Relaxed structures from a DFT study of Mo((CH3)3CN)2N adsorbed on Mo/N-terminated β-Mo2N(001)

They can include metastable forms and reference structures, such as a clean host or a free molecule. Learned potentials proposed many of the starting structures, and made any amorphous part.

A slab (C8H18Mo109N57), relaxed in rev-vdW-DF2 with the first 108 atoms held:
192
Lattice="12.7318 0 0 0 12.7318 0 0 0 27.5" pbc="T T F"
Mo 2.132 0 6
Mo 6.376 0 6
Mo 10.62 0 6
Mo 2.132 4.244 6
Mo 6.376 4.244 6
Mo 10.62 4.244 6
Mo 2.132 8.488 6
Mo 6.376 8.488 6
Mo 10.62 8.488 6
N 0.01 0 6.094
N 4.254 0 6.094
N 8.498 0 6.094
N 0.01 4.244 6.094
N 4.254 4.244 6.094
N 8.498 4.244 6.094
N 0.01 8.488 6.094
N 4.254 8.488 6.094
N 8.498 8.488 6.094
Mo 0.01 2.122 6.189
Mo 4.254 2.122 6.189
Mo 8.498 2.122 6.189
Mo 0.01 6.366 6.189
Mo 4.254 6.366 6.189
Mo 8.498 6.366 6.189
Mo 0.01 10.61 6.189
Mo 4.254 10.61 6.189
Mo 8.498 10.61 6.189
Mo 2.132 2.122 7.997
Mo 6.376 2.122 7.997
Mo 10.62 2.122 7.997
Mo 2.132 6.366 7.997
Mo 6.376 6.366 7.997
Mo 10.62 6.366 7.997
Mo 2.132 10.61 7.997
Mo 6.376 10.61 7.997
Mo 10.62 10.61 7.997
N 2.132 0 8.091
N 6.376 0 8.091
N 10.62 0 8.091
N 2.132 4.244 8.091
N 6.376 4.244 8.091
N 10.62 4.244 8.091
N 2.132 8.488 8.091
N 6.376 8.488 8.091
N 10.62 8.488 8.091
Mo 0.01 0 8.185
Mo 4.254 0 8.185
Mo 8.498 0 8.185
Mo 0.01 4.244 8.185
Mo 4.254 4.244 8.185
Mo 8.498 4.244 8.185
Mo 0.01 8.488 8.185
Mo 4.254 8.488 8.185
Mo 8.498 8.488 8.185
Mo 0.01 2.122 9.993
Mo 4.254 2.122 9.993
Mo 8.498 2.122 9.993
Mo 0.01 6.366 9.993
Mo 4.254 6.366 9.993
Mo 8.498 6.366 9.993
Mo 0.01 10.61 9.993
Mo 4.254 10.61 9.993
Mo 8.498 10.61 9.993
N 2.132 2.122 10.088
N 6.376 2.122 10.088
N 10.62 2.122 10.088
N 2.132 6.366 10.088
N 6.376 6.366 10.088
N 10.62 6.366 10.088
N 2.132 10.61 10.088
N 6.376 10.61 10.088
N 10.62 10.61 10.088
Mo 2.132 0 10.182
Mo 6.376 0 10.182
Mo 10.62 0 10.182
Mo 2.132 4.244 10.182
Mo 6.376 4.244 10.182
Mo 10.62 4.244 10.182
Mo 2.132 8.488 10.182
Mo 6.376 8.488 10.182
Mo 10.62 8.488 10.182
Mo 0.01 0 11.99
Mo 4.254 0 11.99
Mo 8.498 0 11.99
Mo 0.01 4.244 11.99
Mo 4.254 4.244 11.99
Mo 8.498 4.244 11.99
Mo 0.01 8.488 11.99
Mo 4.254 8.488 11.99
Mo 8.498 8.488 11.99
N 0.01 2.122 12.084
N 4.254 2.122 12.084
N 8.498 2.122 12.084
N 0.01 6.366 12.084
N 4.254 6.366 12.084
N 8.498 6.366 12.084
N 0.01 10.61 12.084
N 4.254 10.61 12.084
N 8.498 10.61 12.084
Mo 2.132 2.122 12.178
Mo 6.376 2.122 12.178
Mo 10.62 2.122 12.178
Mo 2.132 6.366 12.178
Mo 6.376 6.366 12.178
Mo 10.62 6.366 12.178
Mo 2.132 10.61 12.178
Mo 6.376 10.61 12.178
Mo 10.62 10.61 12.178
Mo 2.127 0.014 14.032
N 0.012 4.245 14.045
N 0.016 8.476 14.048
N 4.252 8.498 14.044
N 8.495 8.5 14.042
N 4.254 12.726 14.042
N 8.495 0.002 14.054
Mo 2.136 4.239 14.145
N 4.255 4.25 14.06
Mo 6.374 4.236 14.144
N 8.5 4.244 14.056
Mo 10.617 4.211 14.149
Mo 2.106 8.484 14.128
Mo 10.633 8.497 14.081
N 0.009 12.722 14.056
Mo 10.636 12.728 14.129
Mo 0.016 2.137 14.249
Mo 6.369 8.496 14.159
Mo 4.317 10.613 14.241
Mo 8.45 10.608 14.246
Mo 12.691 10.626 14.241
Mo 6.371 12.717 14.159
Mo 4.242 2.127 14.258
Mo 8.516 2.123 14.259
Mo 0.015 6.384 14.257
Mo 4.226 6.38 14.265
Mo 8.504 6.367 14.251
Mo 10.609 6.335 15.943
Mo 4.323 0.028 16.041
Mo 8.478 0.009 16.046
Mo 2.148 2.132 15.95
Mo 6.39 2.128 15.962
Mo 10.628 2.114 15.984
Mo 0.013 4.28 16.027
Mo 6.385 6.346 15.961
Mo 2.141 6.366 15.97
Mo 8.441 8.461 16.039
Mo 6.411 10.61 15.961
N 2.205 0.076 16.124
Mo 4.237 4.257 16.054
Mo 8.483 4.272 16.051
Mo 4.261 8.492 16.066
Mo 12.69 8.639 16.136
Mo 10.723 10.551 16.089
Mo 12.711 0.043 16.206
N 2.122 8.42 16.24
N 10.525 8.379 16.157
Mo 2.208 10.626 16.164
N 10.571 12.718 16.247
N 6.363 4.237 16.306
N 10.616 4.228 16.301
N 2.123 4.252 16.319
N 6.354 8.48 16.322
N 6.402 -0.001 16.35
N 11.932 9.83 17.674
H 11.213 2.539 18.061
H 4.778 9.142 18.091
Mo 0.484 11.066 18.121
N 12.724 0.213 18.213
N 2.37 10.597 18.173
H 0.89 2.745 18.503
H 4.89 11.539 18.472
H 3.327 8.149 18.64
H 10.245 1.122 18.704
C 11.038 1.851 18.927
C 4.041 8.944 18.907
C 3.311 10.254 19.237
C 12.359 1.149 19.272
C 0.745 2.188 19.448
C 4.323 11.395 19.413
H 1.695 1.692 19.698
H 10.692 2.511 19.738
H 4.657 8.581 19.745
H 3.804 12.336 19.652
H 0.503 2.914 20.241
H 5.05 11.176 20.211
H 1.79 9.239 20.429
C 2.518 10.057 20.541
H 11.376 12.341 20.466
C 12.169 0.365 20.582
H 1.976 10.982 20.799
H 0.375 12.588 20.859
H 11.893 1.032 21.413
H 3.186 9.817 21.383

A slab (C8H18Mo109N57), relaxed in rev-vdW-DF2 with the first 108 atoms held:
192
Lattice="12.7318 0 0 0 12.7318 0 0 0 27.5" pbc="T T F"
Mo 2.132 0 6
Mo 6.376 0 6
Mo 10.62 0 6
Mo 2.132 4.244 6
Mo 6.376 4.244 6
Mo 10.62 4.244 6
Mo 2.132 8.488 6
Mo 6.376 8.488 6
Mo 10.62 8.488 6
N 0.01 0 6.094
N 4.254 0 6.094
N 8.498 0 6.094
N 0.01 4.244 6.094
N 4.254 4.244 6.094
N 8.498 4.244 6.094
N 0.01 8.488 6.094
N 4.254 8.488 6.094
N 8.498 8.488 6.094
Mo 0.01 2.122 6.189
Mo 4.254 2.122 6.189
Mo 8.498 2.122 6.189
Mo 0.01 6.366 6.189
Mo 4.254 6.366 6.189
Mo 8.498 6.366 6.189
Mo 0.01 10.61 6.189
Mo 4.254 10.61 6.189
Mo 8.498 10.61 6.189
Mo 2.132 2.122 7.997
Mo 6.376 2.122 7.997
Mo 10.62 2.122 7.997
Mo 2.132 6.366 7.997
Mo 6.376 6.366 7.997
Mo 10.62 6.366 7.997
Mo 2.132 10.61 7.997
Mo 6.376 10.61 7.997
Mo 10.62 10.61 7.997
N 2.132 0 8.091
N 6.376 0 8.091
N 10.62 0 8.091
N 2.132 4.244 8.091
N 6.376 4.244 8.091
N 10.62 4.244 8.091
N 2.132 8.488 8.091
N 6.376 8.488 8.091
N 10.62 8.488 8.091
Mo 0.01 0 8.185
Mo 4.254 0 8.185
Mo 8.498 0 8.185
Mo 0.01 4.244 8.185
Mo 4.254 4.244 8.185
Mo 8.498 4.244 8.185
Mo 0.01 8.488 8.185
Mo 4.254 8.488 8.185
Mo 8.498 8.488 8.185
Mo 0.01 2.122 9.993
Mo 4.254 2.122 9.993
Mo 8.498 2.122 9.993
Mo 0.01 6.366 9.993
Mo 4.254 6.366 9.993
Mo 8.498 6.366 9.993
Mo 0.01 10.61 9.993
Mo 4.254 10.61 9.993
Mo 8.498 10.61 9.993
N 2.132 2.122 10.088
N 6.376 2.122 10.088
N 10.62 2.122 10.088
N 2.132 6.366 10.088
N 6.376 6.366 10.088
N 10.62 6.366 10.088
N 2.132 10.61 10.088
N 6.376 10.61 10.088
N 10.62 10.61 10.088
Mo 2.132 0 10.182
Mo 6.376 0 10.182
Mo 10.62 0 10.182
Mo 2.132 4.244 10.182
Mo 6.376 4.244 10.182
Mo 10.62 4.244 10.182
Mo 2.132 8.488 10.182
Mo 6.376 8.488 10.182
Mo 10.62 8.488 10.182
Mo 0.01 0 11.99
Mo 4.254 0 11.99
Mo 8.498 0 11.99
Mo 0.01 4.244 11.99
Mo 4.254 4.244 11.99
Mo 8.498 4.244 11.99
Mo 0.01 8.488 11.99
Mo 4.254 8.488 11.99
Mo 8.498 8.488 11.99
N 0.01 2.122 12.084
N 4.254 2.122 12.084
N 8.498 2.122 12.084
N 0.01 6.366 12.084
N 4.254 6.366 12.084
N 8.498 6.366 12.084
N 0.01 10.61 12.084
N 4.254 10.61 12.084
N 8.498 10.61 12.084
Mo 2.132 2.122 12.178
Mo 6.376 2.122 12.178
Mo 10.62 2.122 12.178
Mo 2.132 6.366 12.178
Mo 6.376 6.366 12.178
Mo 10.62 6.366 12.178
Mo 2.132 10.61 12.178
Mo 6.376 10.61 12.178
Mo 10.62 10.61 12.178
Mo 2.161 8.492 13.86
N 8.51 8.485 14.048
N 0.01 12.72 14.036
N 4.253 12.73 14.05
Mo 2.128 0.046 14.092
N 0.01 4.241 14.055
Mo 2.132 4.23 14.124
N 4.25 4.249 14.052
N 8.493 4.24 14.064
N 0.035 8.505 14.098
N 4.25 8.489 14.061
Mo 6.384 8.485 14.087
N 8.5 12.726 14.064
Mo 10.618 4.247 14.156
Mo 6.367 4.268 14.164
Mo 10.636 8.508 14.159
Mo 4.32 10.591 14.248
Mo 6.37 12.724 14.155
Mo 10.635 12.727 14.154
Mo 0.017 2.117 14.261
Mo 4.222 2.125 14.262
Mo 8.488 2.114 14.254
Mo 8.487 6.347 14.255
Mo 0.012 6.364 14.25
Mo 4.264 6.394 14.268
Mo 8.518 10.607 14.263
Mo 12.677 10.592 14.287
N 2.162 8.575 15.878
Mo 6.37 2.127 15.961
Mo 10.586 2.126 15.968
Mo 2.13 2.16 15.983
Mo 0.005 4.197 16.045
Mo 4.223 4.231 16.04
Mo 10.577 6.329 15.961
Mo 1.969 6.386 16.012
Mo 6.373 6.361 15.984
Mo 8.562 8.459 16.04
Mo 6.376 10.606 15.96
Mo 10.6 10.606 15.982
Mo 4.278 12.707 16.04
Mo 8.477 0.02 16.061
Mo 12.724 0.007 16.061
Mo 8.499 4.191 16.059
N 2.137 0.115 16.222
Mo 12.649 8.322 16.161
Mo 4.345 8.45 16.239
N 6.468 8.496 16.222
Mo 2.098 10.708 16.16
N 10.603 0.001 16.305
N 6.363 4.234 16.311
N 10.621 4.242 16.332
N 2.117 4.265 16.316
N 6.374 12.73 16.334
N 10.6 8.475 16.378
N 0.973 7.292 17.641
Mo 2.332 8.684 17.868
N 1.841 10.568 18.123
H 0.476 0.329 18.19
H 6.645 6.825 18.176
N 4.204 8.166 18.2
H 12.1 11.592 18.384
H 5.241 5.686 18.483
H 2.825 0.201 18.942
C 5.863 6.493 18.905
C 0.149 12.216 18.85
H 6.555 9.169 19.009
C 4.992 7.683 19.33
C 1.354 11.354 19.257
H 6.436 6.078 19.75
C 2.502 12.252 19.745
H 12.43 12.726 19.715
C 5.886 8.837 19.818
H 0.106 9.733 20.02
H 3.365 11.637 20.042
H 3.381 6.426 20.094
H 5.267 9.693 20.124
C 0.919 10.388 20.37
C 4.043 7.23 20.451
H 2.184 0.127 20.608
H 6.501 8.52 20.675
H 1.77 9.759 20.681
H 3.418 8.075 20.785
H 4.603 6.863 21.324
H 0.571 10.936 21.259

A slab (C8H18Mo109N57), relaxed in rev-vdW-DF2 with the first 108 atoms held:
192
Lattice="12.7318 0 0 0 12.7318 0 0 0 27.5" pbc="T T F"
Mo 2.132 0 6
Mo 6.376 0 6
Mo 10.62 0 6
Mo 2.132 4.244 6
Mo 6.376 4.244 6
Mo 10.62 4.244 6
Mo 2.132 8.488 6
Mo 6.376 8.488 6
Mo 10.62 8.488 6
N 0.01 0 6.094
N 4.254 0 6.094
N 8.498 0 6.094
N 0.01 4.244 6.094
N 4.254 4.244 6.094
N 8.498 4.244 6.094
N 0.01 8.488 6.094
N 4.254 8.488 6.094
N 8.498 8.488 6.094
Mo 0.01 2.122 6.189
Mo 4.254 2.122 6.189
Mo 8.498 2.122 6.189
Mo 0.01 6.366 6.189
Mo 4.254 6.366 6.189
Mo 8.498 6.366 6.189
Mo 0.01 10.61 6.189
Mo 4.254 10.61 6.189
Mo 8.498 10.61 6.189
Mo 2.132 2.122 7.997
Mo 6.376 2.122 7.997
Mo 10.62 2.122 7.997
Mo 2.132 6.366 7.997
Mo 6.376 6.366 7.997
Mo 10.62 6.366 7.997
Mo 2.132 10.61 7.997
Mo 6.376 10.61 7.997
Mo 10.62 10.61 7.997
N 2.132 0 8.091
N 6.376 0 8.091
N 10.62 0 8.091
N 2.132 4.244 8.091
N 6.376 4.244 8.091
N 10.62 4.244 8.091
N 2.132 8.488 8.091
N 6.376 8.488 8.091
N 10.62 8.488 8.091
Mo 0.01 0 8.185
Mo 4.254 0 8.185
Mo 8.498 0 8.185
Mo 0.01 4.244 8.185
Mo 4.254 4.244 8.185
Mo 8.498 4.244 8.185
Mo 0.01 8.488 8.185
Mo 4.254 8.488 8.185
Mo 8.498 8.488 8.185
Mo 0.01 2.122 9.993
Mo 4.254 2.122 9.993
Mo 8.498 2.122 9.993
Mo 0.01 6.366 9.993
Mo 4.254 6.366 9.993
Mo 8.498 6.366 9.993
Mo 0.01 10.61 9.993
Mo 4.254 10.61 9.993
Mo 8.498 10.61 9.993
N 2.132 2.122 10.088
N 6.376 2.122 10.088
N 10.62 2.122 10.088
N 2.132 6.366 10.088
N 6.376 6.366 10.088
N 10.62 6.366 10.088
N 2.132 10.61 10.088
N 6.376 10.61 10.088
N 10.62 10.61 10.088
Mo 2.132 0 10.182
Mo 6.376 0 10.182
Mo 10.62 0 10.182
Mo 2.132 4.244 10.182
Mo 6.376 4.244 10.182
Mo 10.62 4.244 10.182
Mo 2.132 8.488 10.182
Mo 6.376 8.488 10.182
Mo 10.62 8.488 10.182
Mo 0.01 0 11.99
Mo 4.254 0 11.99
Mo 8.498 0 11.99
Mo 0.01 4.244 11.99
Mo 4.254 4.244 11.99
Mo 8.498 4.244 11.99
Mo 0.01 8.488 11.99
Mo 4.254 8.488 11.99
Mo 8.498 8.488 11.99
N 0.01 2.122 12.084
N 4.254 2.122 12.084
N 8.498 2.122 12.084
N 0.01 6.366 12.084
N 4.254 6.366 12.084
N 8.498 6.366 12.084
N 0.01 10.61 12.084
N 4.254 10.61 12.084
N 8.498 10.61 12.084
Mo 2.132 2.122 12.178
Mo 6.376 2.122 12.178
Mo 10.62 2.122 12.178
Mo 2.132 6.366 12.178
Mo 6.376 6.366 12.178
Mo 10.62 6.366 12.178
Mo 2.132 10.61 12.178
Mo 6.376 10.61 12.178
Mo 10.62 10.61 12.178
N 4.256 0.001 14.045
N 4.26 4.233 14.048
N 0.007 4.256 14.042
N 8.496 4.254 14.044
Mo 6.371 8.501 14.032
N 8.498 8.482 14.043
N 0.012 -0.001 14.056
N 8.499 0.006 14.06
Mo 6.35 4.24 14.128
Mo 2.145 4.253 14.081
N 0.007 8.49 14.054
Mo 2.148 8.483 14.129
N 4.253 8.478 14.056
Mo 2.129 12.699 14.149
Mo 6.38 12.726 14.145
Mo 10.618 12.724 14.144
Mo 10.613 4.252 14.159
Mo 4.203 6.382 14.241
Mo 8.561 6.368 14.241
Mo 12.694 6.364 14.246
Mo 10.615 8.473 14.159
Mo 4.26 10.625 14.249
Mo 0.016 2.123 14.251
Mo 4.259 2.14 14.257
Mo 8.47 2.136 14.265
Mo 0.027 10.611 14.259
Mo 8.486 10.614 14.258
Mo 2.121 2.091 15.943
Mo 4.257 0.036 16.027
Mo 6.385 2.121 15.969
Mo 10.628 2.102 15.961
Mo 12.684 4.217 16.039
Mo 10.655 6.366 15.961
Mo 8.566 8.516 16.041
Mo 12.722 8.496 16.046
Mo 2.141 10.602 15.984
Mo 6.392 10.62 15.951
Mo 10.634 10.616 15.962
Mo 8.48 0.013 16.054
Mo 12.727 0.028 16.051
Mo 8.504 4.248 16.066
Mo 4.202 4.395 16.136
Mo 2.235 6.306 16.089
N 6.449 8.564 16.125
N 2.037 4.135 16.156
N 6.366 4.176 16.24
Mo 6.452 6.382 16.164
N 2.083 8.473 16.247
Mo 4.222 8.53 16.206
N 6.367 0.007 16.32
N 10.598 4.236 16.322
N 2.127 12.716 16.301
N 10.607 12.725 16.306
N 10.645 8.487 16.35
N 3.443 5.584 17.674
H 9.025 4.903 18.087
Mo 4.727 6.821 18.12
H 2.733 11.031 18.055
N 6.613 6.35 18.173
N 4.233 8.699 18.213
H 9.126 7.299 18.486
H 5.137 11.228 18.511
H 7.577 3.901 18.627
H 1.754 9.618 18.692
C 8.286 4.696 18.9
C 2.549 10.343 18.919
C 7.551 6.002 19.237
C 3.865 9.635 19.27
C 8.559 7.144 19.425
C 4.987 10.669 19.454
H 8.902 4.33 19.737
H 8.036 8.081 19.672
H 5.934 10.168 19.706
H 2.201 11.005 19.728
H 9.286 6.92 20.222
H 4.744 11.395 20.247
H 6.03 4.97 20.416
C 6.754 5.792 20.537
H 2.867 8.099 20.456
C 3.664 8.85 20.579
H 6.206 6.712 20.799
H 4.597 8.335 20.859
H 7.419 5.548 21.38
H 3.388 9.517 21.409

A slab (C8H18Mo109N57), relaxed in rev-vdW-DF2 with the first 108 atoms held:
192
Lattice="12.7318 0 0 0 12.7318 0 0 0 27.5" pbc="T T F"
Mo 2.132 0 6
Mo 6.376 0 6
Mo 10.62 0 6
Mo 2.132 4.244 6
Mo 6.376 4.244 6
Mo 10.62 4.244 6
Mo 2.132 8.488 6
Mo 6.376 8.488 6
Mo 10.62 8.488 6
N 0.01 0 6.094
N 4.254 0 6.094
N 8.498 0 6.094
N 0.01 4.244 6.094
N 4.254 4.244 6.094
N 8.498 4.244 6.094
N 0.01 8.488 6.094
N 4.254 8.488 6.094
N 8.498 8.488 6.094
Mo 0.01 2.122 6.189
Mo 4.254 2.122 6.189
Mo 8.498 2.122 6.189
Mo 0.01 6.366 6.189
Mo 4.254 6.366 6.189
Mo 8.498 6.366 6.189
Mo 0.01 10.61 6.189
Mo 4.254 10.61 6.189
Mo 8.498 10.61 6.189
Mo 2.132 2.122 7.997
Mo 6.376 2.122 7.997
Mo 10.62 2.122 7.997
Mo 2.132 6.366 7.997
Mo 6.376 6.366 7.997
Mo 10.62 6.366 7.997
Mo 2.132 10.61 7.997
Mo 6.376 10.61 7.997
Mo 10.62 10.61 7.997
N 2.132 0 8.091
N 6.376 0 8.091
N 10.62 0 8.091
N 2.132 4.244 8.091
N 6.376 4.244 8.091
N 10.62 4.244 8.091
N 2.132 8.488 8.091
N 6.376 8.488 8.091
N 10.62 8.488 8.091
Mo 0.01 0 8.185
Mo 4.254 0 8.185
Mo 8.498 0 8.185
Mo 0.01 4.244 8.185
Mo 4.254 4.244 8.185
Mo 8.498 4.244 8.185
Mo 0.01 8.488 8.185
Mo 4.254 8.488 8.185
Mo 8.498 8.488 8.185
Mo 0.01 2.122 9.993
Mo 4.254 2.122 9.993
Mo 8.498 2.122 9.993
Mo 0.01 6.366 9.993
Mo 4.254 6.366 9.993
Mo 8.498 6.366 9.993
Mo 0.01 10.61 9.993
Mo 4.254 10.61 9.993
Mo 8.498 10.61 9.993
N 2.132 2.122 10.088
N 6.376 2.122 10.088
N 10.62 2.122 10.088
N 2.132 6.366 10.088
N 6.376 6.366 10.088
N 10.62 6.366 10.088
N 2.132 10.61 10.088
N 6.376 10.61 10.088
N 10.62 10.61 10.088
Mo 2.132 0 10.182
Mo 6.376 0 10.182
Mo 10.62 0 10.182
Mo 2.132 4.244 10.182
Mo 6.376 4.244 10.182
Mo 10.62 4.244 10.182
Mo 2.132 8.488 10.182
Mo 6.376 8.488 10.182
Mo 10.62 8.488 10.182
Mo 0.01 0 11.99
Mo 4.254 0 11.99
Mo 8.498 0 11.99
Mo 0.01 4.244 11.99
Mo 4.254 4.244 11.99
Mo 8.498 4.244 11.99
Mo 0.01 8.488 11.99
Mo 4.254 8.488 11.99
Mo 8.498 8.488 11.99
N 0.01 2.122 12.084
N 4.254 2.122 12.084
N 8.498 2.122 12.084
N 0.01 6.366 12.084
N 4.254 6.366 12.084
N 8.498 6.366 12.084
N 0.01 10.61 12.084
N 4.254 10.61 12.084
N 8.498 10.61 12.084
Mo 2.132 2.122 12.178
Mo 6.376 2.122 12.178
Mo 10.62 2.122 12.178
Mo 2.132 6.366 12.178
Mo 6.376 6.366 12.178
Mo 10.62 6.366 12.178
Mo 2.132 10.61 12.178
Mo 6.376 10.61 12.178
Mo 10.62 10.61 12.178
Mo 2.161 12.728 13.861
N 8.51 0.004 14.048
N 0.01 8.5 14.036
N 4.252 8.489 14.05
Mo 6.384 0.003 14.087
N 0.01 4.247 14.055
N 4.25 4.239 14.052
N 8.493 4.248 14.064
Mo 2.132 4.258 14.124
Mo 2.127 8.441 14.092
N 8.5 8.494 14.064
N 0.035 12.715 14.098
N 4.25 12.73 14.061
Mo 6.367 4.221 14.163
Mo 10.618 4.24 14.156
Mo 6.37 8.495 14.154
Mo 10.634 8.493 14.154
Mo 4.321 10.628 14.247
Mo 10.636 12.712 14.159
Mo 0.012 2.124 14.251
Mo 4.263 2.094 14.268
Mo 8.487 2.141 14.255
Mo 0.018 6.371 14.261
Mo 4.223 6.363 14.262
Mo 8.487 6.374 14.254
Mo 8.518 10.613 14.263
Mo 12.677 10.628 14.287
N 2.163 12.644 15.878
Mo 8.562 0.029 16.04
Mo 1.969 2.102 16.014
Mo 6.373 2.127 15.983
Mo 10.578 2.159 15.961
Mo 0.005 4.291 16.045
Mo 4.223 4.257 16.04
Mo 2.13 6.327 15.983
Mo 6.37 6.36 15.962
Mo 10.586 6.362 15.967
Mo 4.278 8.514 16.04
Mo 6.376 10.613 15.959
Mo 10.6 10.613 15.982
Mo 8.499 4.296 16.059
Mo 8.476 8.467 16.061
Mo 12.724 8.48 16.061
Mo 4.346 0.038 16.238
Mo 12.649 0.166 16.161
N 2.138 8.372 16.223
Mo 2.098 10.511 16.16
N 6.468 12.724 16.223
N 2.117 4.222 16.317
N 10.621 4.246 16.332
N 6.363 4.253 16.311
N 6.374 8.489 16.334
N 10.603 8.487 16.305
N 10.6 0.013 16.377
N 0.975 1.196 17.641
Mo 2.333 12.535 17.868
N 1.84 10.652 18.123
N 4.204 0.32 18.2
H 6.641 1.672 18.175
H 0.488 8.152 18.189
H 12.102 9.615 18.373
H 5.232 2.803 18.491
C 0.152 8.997 18.846
C 5.859 1.998 18.907
H 2.833 8.297 18.958
H 6.567 12.058 18.996
C 4.995 0.8 19.329
C 1.349 9.867 19.257
H 12.43 8.487 19.71
H 6.432 2.411 19.753
C 2.498 8.976 19.758
C 5.897 12.381 19.808
H 0.088 11.485 20.004
H 3.381 2.045 20.105
H 3.354 9.597 20.064
H 5.284 11.518 20.11
C 0.901 10.835 20.364
C 4.048 1.242 20.456
H 2.175 8.368 20.617
H 1.746 11.47 20.68
H 6.512 12.696 20.666
H 3.429 0.392 20.787
H 4.609 1.607 21.33
H 0.546 10.289 21.251
